Relaxed crystal structures

Mo12Al3Si (Pmmm), relaxed in r2SCAN:
{"group": "Pmmm", "cell": {"a": 4.932, "b": 4.932, "c": 9.86}, "sites": [["Mo", "2i", 0.2505, 0, 0], ["Mo", "2j", 0.2512, 0, 0.5], ["Mo", "2r", 0, 0.5, 0.1248], ["Mo", "2r", 0, 0.5, 0.3761], ["Mo", "4v", 0.5, 0.2508, 0.2522], ["Al", "1f", 0.5, 0.5, 0], ["Al", "2q", 0, 0, 0.25], ["Si", "1h", 0.5, 0.5, 0.5]]}

Mo5AlSi9H (C2), no spin, relaxed in r2SCAN:
{"group": "C2", "cell": {"a": 10.208, "b": 7.88, "c": 7.219, "beta": 134.93}, "sites": [["Mo", "2a", 0, 0, 0], ["Mo", "4c", 0.1014, 0.5085, 0.4053], ["Mo", "4c", 0.1963, 0.007, 0.7973], ["Al", "2a", 0, 0.3409, 0], ["Si", "2a", 0, 0.6671, 0], ["Si", "4c", 0.0997, 0.1693, 0.4005], ["Si", "4c", 0.1039, 0.8429, 0.4013], ["Si", "4c", 0.1998, 0.3402, 0.8], ["Si", "4c", 0.2174, 0.6729, 0.8257], ["H", "2b", 0, 0.6256, 0.5]]}

Mo5AlSi9 (I4), no spin, relaxed in r2SCAN:
{"group": "I4", "cell": {"a": 7.159, "c": 7.908}, "sites": [["Mo", "2a", 0, 0, 0], ["Mo", "8c", 0.101, 0.3042, 0.4915], ["Al", "2a", 0, 0, 0.6628], ["Si", "2a", 0, 0, 0.332], ["Si", "8c", 0.0996, 0.3001, 0.8297], ["Si", "8c", 0.1034, 0.301, 0.1595]]}

MoSi2 (P6222), relaxed in r2SCAN:
{"group": "P6_222", "cell": {"a": 4.584, "c": 6.577}, "sites": [["Mo", "3d", 0.5, 0, 0.5], ["Si", "6j", 0.1639, 0.3278, 0.5]]}

Mo3Si6H (C2), no spin, relaxed in r2SCAN:
{"group": "C2", "cell": {"a": 4.575, "b": 7.878, "c": 7.23, "beta": 108.27}, "sites": [["Mo", "2a", 0, 0, 0], ["Mo", "4c", 0.1668, 0.5022, 0.3321], ["Si", "2a", 0, 0.3344, 0], ["Si", "2a", 0, 0.6637, 0], ["Si", "4c", 0.138, 0.8304, 0.3192], ["Si", "4c", 0.1604, 0.1656, 0.33], ["H", "2b", 0, 0.3908, 0.5]]}

MoSi2 (Fddd), relaxed in r2SCAN:
{"group": "Fddd", "origin": 1, "cell": {"a": 7.99, "b": 4.575, "c": 8.734}, "sites": [["Mo", "8a", 0, 0, 0], ["Si", "16e", 0.3362, 0, 0]]}

MoSi2 (P6222), relaxed in LDA:
{"group": "P6_222", "cell": {"a": 4.55, "c": 6.531}, "sites": [["Mo", "3d", 0.5, 0, 0.5], ["Si", "6j", 0.1642, 0.3284, 0.5]]}
